Relaxed structures from a DFT study of these cases:
- Mg on Zn's site near the interface of amorphous HfO2 on amorphous InGaZn4O7
- Mg on Zn's site with added H near the interface of amorphous HfO2 on amorphous InGaZn4O7

They can include metastable forms and reference structures, such as a clean host or a free molecule. Learned potentials proposed many of the starting structures, and made any amorphous part.

A periodic cell (Ga11Hf40In11MgO157Zn43), relaxed in r2SCAN:
263
Lattice="11 0 0 0 11 0 0 0 26.5684" pbc="T T T"
O 4.412 8.61 0.115
O 10.953 7.118 0.557
O 2.968 6.473 0.653
In 1.464 2.533 0.853
O 6.782 8.976 0.919
O 9.724 9.496 0.888
Zn 7.341 7.113 1.118
Zn 0.15 10.798 1.055
O 6.175 5.553 1.313
Zn 2.883 8.376 1.43
O 1.888 9.982 1.384
Zn 5.886 1.81 1.459
O 1.29 4.496 1.486
O 5.177 10.988 1.508
In 7.994 10.522 1.59
O 10.847 1.586 2.023
Zn 4.422 6.002 1.979
Zn 3.326 0.077 2.131
Zn 10.161 7.924 2.195
O 7.789 1.461 2.29
O 2.614 1.868 2.484
Zn 5.546 9.163 2.504
O 5.362 3.272 2.584
O 8.884 4.137 2.688
Zn 6.908 4.373 2.711
Ga 9.286 2.373 2.78
O 8.414 7.263 2.791
O 4.254 7.812 2.859
Zn 1.457 5.194 3.24
O 3.438 5.448 3.635
O 7.046 9.976 3.587
Zn 0.968 1.856 3.72
O 0.095 6.521 3.664
In 3.717 3.223 3.767
O 10.246 9.185 3.929
O 3.97 10.582 3.986
In 9.024 5.721 4.139
Zn 5.763 0.212 4.426
O 9.938 1.886 4.518
O 1.702 3.543 4.456
O 2.177 8.354 4.54
Zn 8.193 8.702 4.471
O 7.069 4.889 4.633
Ga 3.64 7.093 4.584
Zn 10.113 10.949 4.745
Ga 0.391 7.963 4.792
O 5.018 2.063 5.046
O 1.252 0.311 5.078
Ga 2.715 10.037 5.147
Zn 6.348 3.374 5.5
O 8.253 7.211 5.685
O 5.028 7.412 5.742
Zn 1.027 4.709 5.95
O 10.024 4.97 5.874
Zn 9.536 3.076 6.114
Zn 6.504 6.16 6.105
O 8.87 10.409 6.136
O 2.336 6.104 6.35
O 5.973 10.835 6.415
Ga 1.165 1.368 6.629
O 0.07 7.955 6.592
Zn 4.667 1.316 6.794
O 7.75 2.421 6.755
O 0.431 3.003 6.928
O 5.339 4.534 6.884
Zn 5.275 8.975 6.892
O 3.24 9.5 6.86
Ga 7.65 0.5 6.973
In 9.448 6.59 7.347
O 2.831 1.162 7.387
Zn 10.171 9.571 7.398
Zn 3.714 5.342 7.514
Zn 1.971 7.646 7.633
O 0.11 0.294 7.7
O 7.61 5.553 7.978
In 6.58 3.678 8.433
Ga 2.634 10.48 8.426
O 5.218 2.066 8.516
O 6.249 8.364 8.488
Zn 0.647 3.906 8.715
O 10.703 5.594 8.725
O 7.636 0.262 8.79
O 9.381 8.4 8.778
O 2.61 4.133 8.892
O 1.462 9.1 8.882
O 3.519 6.92 8.955
Zn 3.305 2.337 9.206
Ga 0.195 0.941 9.433
O 4.201 10.379 9.462
Zn 5.74 0.57 9.624
In 6.693 6.488 9.609
O 1.999 0.79 9.829
O 10.686 2.627 9.809
Zn 4.555 8.454 9.785
In 7.693 9.343 9.867
O 5.369 4.857 10.027
O 9.994 10.927 10.336
O 7.379 3.096 10.427
In 10.936 8.977 10.367
Zn 8.254 1.326 10.471
In 3.294 5.439 10.465
Ga 10.315 5.948 10.466
O 8.452 6.127 10.849
O 6.229 7.957 11.022
O 4.047 2.077 11.072
O 0.618 7.109 11.053
O 6.819 10.973 11.169
Zn 5.587 3.327 11.365
O 8.988 8.877 11.531
In 3.23 10.922 11.48
Zn 8.432 4.282 11.613
O 10.419 4.572 11.719
O 3.902 8.963 11.724
Zn 10.79 2.656 11.761
O 1.349 9.847 11.933
O 2.192 4.511 12.077
Mg 2.182 7.982 12.074
O 3.809 6.497 12.247
O 9.123 1.62 12.32
Zn 2.671 2.65 12.28
Zn 9.434 10.651 12.256
Zn 8.25 7.377 12.502
Ga 5.094 7.797 12.601
O 1.03 1.77 12.946
Zn 0.608 5.474 13.041
Zn 6.279 10.912 13.02
O 5.207 3.921 13.195
O 4.336 0.437 13.319
O 6.55 6.986 13.483
O 8.243 4.144 13.563
Zn 3.53 5.031 13.57
O 1.432 7.196 13.702
Zn 0.982 10.813 13.673
O 6.692 1.671 13.928
Ga 8.396 2.325 13.91
O 9.551 6.681 13.861
O 10.15 9.975 13.912
Zn 6.514 5.054 13.996
O 3.038 2.883 14.27
Zn 10.758 8.132 14.257
O 7.09 9.623 14.272
O 4.503 8.271 14.545
O 10.989 4.265 14.616
Hf 4.926 2.243 14.71
O 2.18 9.732 14.882
Zn 4.088 10.244 14.869
Hf 1.169 2.65 14.96
O 9.403 1.543 15.232
Hf 9.319 5.259 15.301
O 3.078 5.689 15.386
Hf 2.558 7.67 15.367
Hf 8.708 10.313 15.382
Hf 6.519 7.834 15.504
O 0.983 0.838 15.592
O 7.298 5.888 15.643
O 5.145 3.765 16.024
O 4.744 0.734 16.091
O 0.651 7.916 16.12
O 8.436 8.353 16.108
O 8.239 3.754 16.224
O 7.543 0.49 16.551
O 10.238 9.977 16.628
O 1.914 3.284 16.75
O 5.341 6.587 16.95
O 5.82 9.129 16.945
Hf 1.307 10.255 16.851
Hf 3.413 4.648 17.13
O 9.829 6.018 17.097
O 2.928 8.77 17.127
Hf 8.777 2.071 17.231
Hf 6.654 4.712 17.377
Hf 10.111 8.014 17.457
Hf 5.865 0.084 17.692
O 1.968 0.669 18.065
O 10.301 3.511 18.062
Hf 4.47 7.932 18.169
O 10.195 1.018 18.298
O 7.278 2.877 18.336
O 2.975 6.243 18.299
Hf 0.949 2.288 18.498
O 4.921 4.281 18.491
O 0.374 9.343 18.633
O 7.712 5.826 18.734
O 8.766 8.658 18.908
O 7.517 0.294 19.017
O 4.755 9.875 18.975
O 5.108 1.493 19.205
O 2.346 3.808 19.172
Hf 9.609 5.117 19.172
O 0.261 6.787 19.276
Hf 9.373 10.601 19.571
O 5.643 7.411 19.813
Hf 4.211 3.233 20.081
Hf 1.844 5.665 20.08
Hf 7.239 2 20.333
Hf 7.675 7.673 20.286
O 8.683 3.642 20.378
Hf 1.094 8.786 20.384
O 0.672 1.994 20.501
O 2.756 7.561 20.606
O 2.415 10.313 20.58
Hf 4.377 10.973 20.566
O 10.979 4.659 20.731
O 9.016 1.128 20.842
O 8.998 6.394 20.936
O 10.897 10.347 21.048
O 5.913 3.425 21.102
O 3.358 1.674 21.188
O 3.571 4.982 21.183
O 8.371 9.511 21.279
O 6.184 0.516 21.428
Hf 10.056 2.747 21.555
Hf 4.705 7.373 21.66
Hf 1.605 0.724 21.858
O 4.727 9.438 21.889
O 6.725 7.977 22.148
O 10.973 7.981 22.052
O 1.414 5.934 22.312
Hf 10.225 5.896 22.479
O 5.752 5.878 22.626
O 7.851 2.531 22.654
Hf 6.62 10.03 22.708
O 10.854 1.156 22.939
O 1.74 3.233 22.944
Hf 9.912 9.864 22.852
Hf 6.551 4.067 22.979
O 1.628 9.725 23.023
Hf 2.956 4.665 23.137
O 10.313 3.943 23.198
O 8.286 5.484 23.445
O 3.582 7.286 23.356
Hf 1.552 7.705 23.464
O 8.304 10.887 23.545
O 4.631 3.478 23.629
O 2.369 0.987 23.805
O 8.855 8.262 23.775
Hf 7.123 7.077 24.096
O 5.742 0.596 24.229
Hf 0.551 2.462 24.494
O 10.966 6.723 24.477
O 6.081 8.893 24.494
Hf 7.767 1.5 24.649
O 10.779 9.686 24.757
Hf 4.076 1.885 24.863
Zn 9.152 4.135 24.898
O 2.463 5.673 24.851
O 7.194 3.572 24.972
Hf 1.852 10.425 25.041
O 9.556 2.096 25.097
O 5.611 6.104 25.241
O 2.151 8.398 25.288
Hf 3.923 7.15 25.467
O 2.41 2.916 25.592
O -0.001 4.107 25.742
Hf 9.856 8.103 25.652
O 3.684 0.026 25.766
O 8.188 7.015 25.914
O 0.819 0.895 26.056
Hf 5.581 10.183 26.058
O 7.319 0.366 26.298
Zn 5.926 4.398 26.272
O 5.129 2.6 26.384
Hf 1.101 5.651 26.409

A periodic cell (Ga11Hf40In11MgO157Zn43, charge -1, net moment 1 μB), relaxed in r2SCAN:
263
Lattice="11 0 0 0 11 0 0 0 26.5684" pbc="T T T"
O 4.411 8.601 0.102
O 10.946 7.109 0.548
O 2.967 6.459 0.648
In 1.464 2.53 0.857
O 6.771 8.971 0.927
O 9.72 9.487 0.879
Zn 7.337 7.111 1.124
Zn 0.135 10.801 1.061
O 6.17 5.552 1.304
O 1.901 9.985 1.282
Zn 2.894 8.371 1.444
Zn 5.879 1.804 1.469
O 1.278 4.493 1.479
O 5.175 10.982 1.497
In 7.992 10.51 1.604
O 10.84 1.583 2.015
Zn 4.423 5.996 1.995
Zn 3.321 0.071 2.116
Zn 10.155 7.915 2.197
O 7.784 1.46 2.275
O 2.611 1.857 2.479
Zn 5.538 9.152 2.532
O 5.346 3.279 2.562
O 8.878 4.138 2.672
Zn 6.9 4.368 2.709
Ga 9.277 2.374 2.778
O 8.406 7.262 2.785
O 4.237 7.803 2.863
Zn 1.447 5.191 3.235
O 3.431 5.434 3.627
O 0.088 6.529 3.646
O 7.039 9.976 3.589
Zn 0.959 1.853 3.72
In 3.715 3.218 3.775
O 10.242 9.19 3.916
O 3.969 10.575 3.967
In 9.018 5.722 4.135
Zn 5.76 0.22 4.428
O 1.688 3.543 4.441
O 9.931 1.888 4.512
O 2.168 8.36 4.516
Zn 8.195 8.723 4.5
O 7.064 4.89 4.623
Ga 3.602 7.058 4.627
Zn 10.114 10.951 4.746
Ga 0.385 7.968 4.783
O 5.026 2.061 5.039
O 1.25 0.308 5.07
Ga 2.716 10.033 5.139
Zn 6.361 3.371 5.508
O 8.255 7.211 5.682
O 5.034 7.415 5.726
Zn 1.038 4.716 5.934
O 10.034 4.977 5.867
Zn 9.544 3.081 6.115
Zn 6.504 6.159 6.102
O 8.862 10.383 6.123
O 2.378 6.124 6.295
O 5.969 10.831 6.416
Ga 1.167 1.371 6.621
O 0.085 7.953 6.589
Zn 4.674 1.326 6.795
O 7.758 2.414 6.751
O 0.443 3.013 6.922
O 5.343 4.534 6.883
Zn 5.28 8.969 6.881
O 3.232 9.483 6.855
Ga 7.653 0.493 6.963
In 9.454 6.59 7.345
O 2.834 1.152 7.378
Zn 10.182 9.57 7.394
Zn 3.717 5.343 7.514
Zn 1.991 7.672 7.613
O 0.089 0.311 7.687
O 7.62 5.554 7.975
In 6.594 3.673 8.43
Ga 2.639 10.485 8.421
O 5.213 2.069 8.523
O 6.247 8.364 8.49
Zn 0.646 3.908 8.708
O 10.713 5.601 8.728
O 7.64 0.26 8.784
O 9.391 8.405 8.781
O 2.61 4.141 8.885
O 3.507 6.929 8.947
O 1.457 9.115 8.879
Zn 3.305 2.344 9.205
Ga 0.192 0.948 9.423
O 4.2 10.38 9.465
Zn 5.748 0.564 9.613
In 6.694 6.484 9.604
O 1.997 0.8 9.823
O 10.681 2.634 9.809
Zn 4.56 8.456 9.775
In 7.698 9.342 9.861
O 5.363 4.861 10.036
O 9.998 10.937 10.341
O 7.38 3.099 10.441
In 10.937 8.981 10.364
Zn 8.258 1.332 10.46
In 3.291 5.446 10.463
Ga 10.32 5.951 10.467
O 8.456 6.132 10.855
O 6.233 7.956 11.027
O 4.037 2.08 11.082
O 0.621 7.113 11.066
O 6.826 10.977 11.17
Zn 5.58 3.329 11.361
O 8.992 8.882 11.537
In 3.235 10.931 11.474
Zn 8.432 4.287 11.614
O 10.419 4.577 11.728
O 3.906 8.973 11.732
Zn 10.786 2.658 11.756
O 1.354 9.854 11.939
O 2.19 4.52 12.09
Mg 2.186 7.989 12.075
O 9.123 1.624 12.327
Zn 2.659 2.656 12.28
O 3.807 6.503 12.256
Zn 9.428 10.656 12.253
Zn 8.246 7.379 12.495
Ga 5.098 7.8 12.594
O 1.02 1.778 12.96
Zn 0.613 5.482 13.039
Zn 6.281 10.918 13.014
O 5.209 3.919 13.208
O 4.342 0.447 13.333
O 6.548 6.991 13.491
O 8.249 4.152 13.576
Zn 3.534 5.033 13.572
O 1.432 7.208 13.709
Zn 0.984 10.82 13.67
O 6.698 1.67 13.946
Ga 8.398 2.329 13.91
O 9.544 6.692 13.873
O 10.149 9.986 13.918
Zn 6.517 5.059 13.993
O 3.035 2.885 14.278
Zn 10.756 8.143 14.251
O 7.081 9.629 14.283
O 10.993 4.277 14.63
O 4.499 8.275 14.559
Hf 4.925 2.242 14.709
O 2.18 9.745 14.893
Zn 4.092 10.248 14.872
Hf 1.167 2.656 14.962
O 9.4 1.552 15.241
Hf 9.318 5.265 15.301
O 3.077 5.695 15.393
Hf 2.559 7.676 15.368
Hf 8.703 10.321 15.381
Hf 6.516 7.837 15.506
O 0.976 0.848 15.606
O 7.295 5.892 15.65
O 5.141 3.764 16.035
O 4.745 0.739 16.102
O 0.648 7.932 16.124
O 8.433 8.359 16.111
O 8.24 3.763 16.239
O 7.544 0.492 16.56
O 10.228 9.986 16.633
O 1.917 3.285 16.757
Hf 1.3 10.258 16.851
O 5.339 6.586 16.957
O 5.819 9.129 16.953
Hf 3.417 4.647 17.131
O 9.83 6.024 17.103
O 2.921 8.767 17.138
Hf 8.777 2.075 17.235
Hf 6.653 4.713 17.381
Hf 10.104 8.021 17.453
Hf 5.865 0.084 17.697
O 1.969 0.664 18.072
O 10.306 3.513 18.064
Hf 4.467 7.931 18.173
O 10.194 1.022 18.304
O 7.275 2.874 18.342
O 2.977 6.239 18.307
Hf 0.952 2.284 18.5
O 4.921 4.282 18.499
O 0.361 9.35 18.638
O 7.711 5.825 18.74
O 8.76 8.656 18.908
O 7.516 0.291 19.024
O 4.752 9.873 18.98
O 5.104 1.49 19.209
O 2.348 3.802 19.179
Hf 9.612 5.118 19.173
O 0.269 6.795 19.285
Hf 9.375 10.598 19.574
O 5.643 7.411 19.814
Hf 4.212 3.228 20.085
Hf 1.846 5.66 20.084
Hf 7.242 1.999 20.34
Hf 7.676 7.67 20.288
O 8.688 3.641 20.377
Hf 1.091 8.779 20.382
O 0.68 1.987 20.503
O 2.758 7.559 20.611
O 2.415 10.306 20.587
Hf 4.376 10.968 20.571
O 10.985 4.655 20.725
O 9.021 1.127 20.843
O 9.002 6.393 20.937
O 5.914 3.423 21.103
O 10.9 10.343 21.052
O 3.361 1.667 21.2
O 3.572 4.977 21.186
O 8.375 9.508 21.279
O 6.185 0.513 21.427
Hf 10.065 2.746 21.552
Hf 4.707 7.371 21.663
Hf 1.607 0.715 21.87
O 4.728 9.436 21.894
O 10.978 7.979 22.049
O 6.726 7.977 22.147
O 1.415 5.927 22.31
Hf 10.225 5.897 22.486
O 7.848 2.529 22.649
O 5.759 5.875 22.614
Hf 6.624 10.03 22.712
O 10.852 1.154 22.936
O 1.738 3.221 22.94
Hf 9.918 9.861 22.858
Hf 6.552 4.064 22.983
O 1.63 9.721 23.038
Hf 2.951 4.654 23.138
O 10.312 3.943 23.191
O 8.287 5.482 23.446
O 3.586 7.28 23.358
Hf 1.557 7.702 23.462
O 8.309 10.888 23.541
O 4.631 3.474 23.625
O 2.356 0.977 23.82
O 8.859 8.258 23.77
Hf 7.122 7.076 24.096
O 5.749 0.592 24.219
Hf 0.554 2.448 24.498
O 10.962 6.72 24.467
O 6.095 8.892 24.492
Hf 7.763 1.492 24.656
O 2.458 5.662 24.844
O 10.777 9.684 24.762
Hf 4.078 1.878 24.86
Zn 9.156 4.127 24.896
O 7.199 3.568 24.971
O 9.556 2.092 25.091
Hf 1.856 10.412 25.077
O 5.611 6.092 25.227
O 2.144 8.377 25.289
Hf 3.92 7.133 25.473
O 2.417 2.911 25.592
O 0.003 4.102 25.73
Hf 9.853 8.102 25.656
O 3.698 0.021 25.755
O 8.181 7.019 25.912
O 0.812 0.898 26.053
Hf 5.588 10.173 26.066
O 7.333 0.344 26.291
Zn 5.93 4.39 26.279
O 5.142 2.584 26.371
Hf 1.101 5.648 26.409

A periodic cell (Ga11Hf40In11MgO157Zn43), relaxed in r2SCAN:
263
Lattice="11 0 0 0 11 0 0 0 26.5684" pbc="T T T"
O 4.391 8.602 0.136
O 10.947 7.108 0.553
O 2.948 6.465 0.661
In 1.468 2.511 0.841
O 6.771 8.959 0.916
O 9.715 9.487 0.876
Zn 0.149 10.78 1.049
Zn 7.341 7.1 1.111
O 6.175 5.541 1.314
Zn 5.902 1.783 1.43
O 1.866 9.96 1.447
O 1.278 4.471 1.474
Zn 2.861 8.357 1.452
O 5.17 10.969 1.518
In 7.987 10.503 1.585
O 10.856 1.567 2.021
Zn 4.429 6.013 1.97
Zn 3.324 0.053 2.139
Zn 10.168 7.923 2.178
O 7.803 1.438 2.302
O 2.627 1.854 2.466
Zn 5.532 9.134 2.506
O 5.403 3.233 2.578
O 8.9 4.125 2.672
Zn 6.924 4.362 2.696
Ga 9.299 2.36 2.769
O 8.424 7.255 2.781
O 4.232 7.796 2.876
Zn 1.473 5.177 3.214
O 3.454 5.41 3.6
O 7.041 9.955 3.576
Zn 0.986 1.837 3.707
In 3.737 3.207 3.732
O 0.116 6.512 3.651
O 10.256 9.179 3.909
O 3.982 10.588 4
In 9.047 5.71 4.117
Zn 5.78 0.224 4.391
O 1.719 3.519 4.432
Zn 8.203 8.689 4.443
O 9.957 1.885 4.51
O 7.092 4.888 4.619
Ga 3.605 7.035 4.61
O 2.188 8.365 4.557
Zn 10.135 10.949 4.708
Ga 0.406 7.963 4.767
O 5.034 2.063 5.031
O 1.267 0.303 5.083
Ga 2.736 10.037 5.163
Zn 6.37 3.368 5.472
O 8.281 7.206 5.665
O 5.042 7.384 5.709
Zn 1.051 4.692 5.899
O 10.052 4.965 5.86
Zn 9.564 3.07 6.102
Zn 6.528 6.157 6.085
O 8.882 10.413 6.09
O 2.381 6.104 6.21
O 5.991 10.839 6.389
Ga 1.19 1.359 6.631
O 0.102 7.961 6.579
O 7.768 2.43 6.73
Zn 4.683 1.318 6.771
Zn 5.317 8.967 6.803
Ga 7.67 0.51 6.929
O 0.469 3.006 6.921
O 5.358 4.509 6.871
O 3.272 9.498 6.886
In 9.474 6.586 7.316
Zn 10.178 9.59 7.341
O 2.86 1.139 7.387
Zn 3.728 5.346 7.436
Zn 2.01 7.696 7.54
O 0.104 0.314 7.7
O 7.638 5.547 7.962
In 6.592 3.679 8.417
O 6.285 8.351 8.392
O 5.234 2.043 8.509
Ga 2.676 10.479 8.478
O 7.684 0.287 8.742
Zn 0.657 3.921 8.701
O 10.709 5.609 8.722
O 3.506 6.906 8.745
O 9.371 8.425 8.727
O 2.613 4.179 8.887
O 1.477 9.109 8.872
Zn 3.322 2.391 9.198
Ga 0.248 0.973 9.427
Zn 5.747 0.559 9.619
In 6.758 6.513 9.589
Zn 4.577 8.329 9.637
O 4.198 10.266 9.62
O 2.051 0.826 9.814
O 10.68 2.645 9.799
In 7.686 9.382 9.814
O 5.379 4.943 10.039
In 10.888 8.995 10.258
Zn 8.288 1.381 10.42
O 7.386 3.15 10.405
In 3.327 5.562 10.406
O 10.085 10.952 10.366
Ga 10.306 5.957 10.457
O 8.46 6.141 10.862
O 6.226 8.071 10.907
O 4.063 2.167 11.044
O 6.916 0.049 11.102
O 0.524 7.184 11.052
Zn 5.587 3.391 11.361
In 3.328 0.043 11.537
O 8.981 8.916 11.494
Zn 8.454 4.298 11.621
O 3.735 7.327 11.583
O 10.48 4.602 11.719
Zn 10.77 2.665 11.758
O 1.578 9.906 11.958
O 2.419 4.744 12.146
Mg 1.993 8.01 12.07
O 9.1 1.638 12.301
Zn 9.46 10.672 12.251
Zn 2.746 2.738 12.396
Zn 8.294 7.425 12.513
Ga 5.181 8.017 12.555
O 4.749 9.819 12.61
O 1.029 1.905 12.963
Zn 6.42 10.825 12.951
Zn 0.607 5.494 13.081
O 5.159 4.02 13.187
O 6.537 7.03 13.391
O 3.72 0.991 13.459
O 8.208 4.134 13.544
O 1.461 7.18 13.718
Zn 1.071 10.892 13.682
O 6.569 1.641 13.817
Zn 3.506 5.011 13.787
Ga 8.297 2.306 13.877
O 9.557 6.699 13.86
O 10.219 9.997 13.886
Zn 6.509 5.107 13.951
Zn 10.77 8.142 14.3
O 7.177 9.588 14.274
O 2.938 3.195 14.426
O 10.951 4.318 14.629
O 4.509 8.158 14.635
Zn 4.088 10.284 14.575
Hf 4.817 2.234 14.694
O 2.217 9.745 14.895
Hf 1.105 2.7 14.994
O 9.354 1.562 15.19
Hf 9.285 5.288 15.323
Hf 2.583 7.725 15.406
Hf 8.755 10.325 15.375
O 3.069 5.759 15.502
Hf 6.514 7.852 15.504
O 0.986 0.85 15.577
O 7.266 5.907 15.595
O 4.77 0.685 16.016
O 5.074 3.777 16.054
O 0.642 7.941 16.123
O 8.469 8.352 16.114
O 8.201 3.775 16.215
O 7.547 0.475 16.532
O 10.257 10.001 16.631
O 1.812 3.308 16.818
Hf 1.322 10.277 16.858
O 5.386 6.576 17.006
O 5.853 9.112 16.969
O 9.818 6.028 17.113
Hf 8.742 2.084 17.218
Hf 3.368 4.622 17.183
O 2.906 8.76 17.185
Hf 6.6 4.72 17.365
Hf 10.111 8.028 17.464
Hf 5.854 0.07 17.661
O 1.947 0.697 18.075
O 10.247 3.515 18.062
Hf 4.477 7.918 18.184
O 10.156 1.03 18.294
O 7.241 2.859 18.319
O 2.988 6.234 18.362
Hf 0.901 2.297 18.52
O 4.898 4.269 18.52
O 0.356 9.368 18.637
O 7.685 5.806 18.731
O 8.758 8.653 18.916
O 7.493 0.275 19.002
O 4.746 9.871 18.966
O 5.088 1.485 19.204
O 2.324 3.801 19.21
Hf 9.568 5.112 19.182
O 0.27 6.813 19.306
Hf 9.356 10.598 19.565
O 5.63 7.411 19.834
Hf 4.191 3.221 20.103
Hf 1.829 5.663 20.111
Hf 7.207 1.981 20.309
Hf 7.659 7.682 20.299
O 8.647 3.627 20.374
Hf 1.069 8.77 20.382
O 0.629 1.989 20.52
O 2.393 10.306 20.569
Hf 4.356 10.959 20.556
O 10.941 4.659 20.741
O 2.728 7.556 20.664
O 8.979 1.112 20.842
O 8.969 6.389 20.941
O 10.872 10.334 21.05
O 5.901 3.402 21.114
O 3.335 1.658 21.19
O 3.567 4.98 21.208
O 8.346 9.506 21.283
O 6.162 0.509 21.427
Hf 10.005 2.734 21.571
Hf 4.688 7.359 21.676
Hf 1.581 0.712 21.85
O 4.705 9.43 21.89
O 10.953 7.966 22.058
O 6.706 7.974 22.164
O 1.397 5.91 22.327
Hf 10.207 5.887 22.482
O 5.751 5.868 22.642
O 7.861 2.525 22.672
Hf 6.59 10.028 22.715
O 10.832 1.136 22.948
O 1.724 3.217 22.943
Hf 9.889 9.855 22.852
Hf 6.543 4.052 22.981
O 1.614 9.711 23.011
O 10.298 3.929 23.208
Hf 2.941 4.645 23.153
O 3.574 7.272 23.372
O 8.276 5.472 23.451
Hf 1.545 7.694 23.454
O 4.622 3.463 23.63
O 8.282 10.872 23.557
O 2.362 0.971 23.792
O 8.841 8.247 23.777
Hf 7.105 7.065 24.099
O 5.725 0.581 24.23
Hf 0.532 2.452 24.49
O 10.96 6.712 24.479
O 6.058 8.879 24.506
Hf 7.757 1.491 24.656
O 10.766 9.676 24.751
Hf 4.063 1.866 24.856
Zn 9.136 4.127 24.905
O 2.457 5.659 24.863
O 7.178 3.56 24.979
Hf 1.835 10.414 25.018
O 9.542 2.081 25.114
O 5.596 6.098 25.255
O 2.139 8.392 25.281
Hf 3.907 7.144 25.478
O 2.395 2.905 25.575
Hf 9.848 8.09 25.644
O 10.983 4.095 25.74
O 3.663 0.011 25.77
O 8.183 6.997 25.913
O 0.814 0.877 26.053
Hf 5.559 10.168 26.066
O 7.287 0.372 26.314
Zn 5.904 4.386 26.273
O 5.104 2.589 26.381
Hf 1.087 5.637 26.405
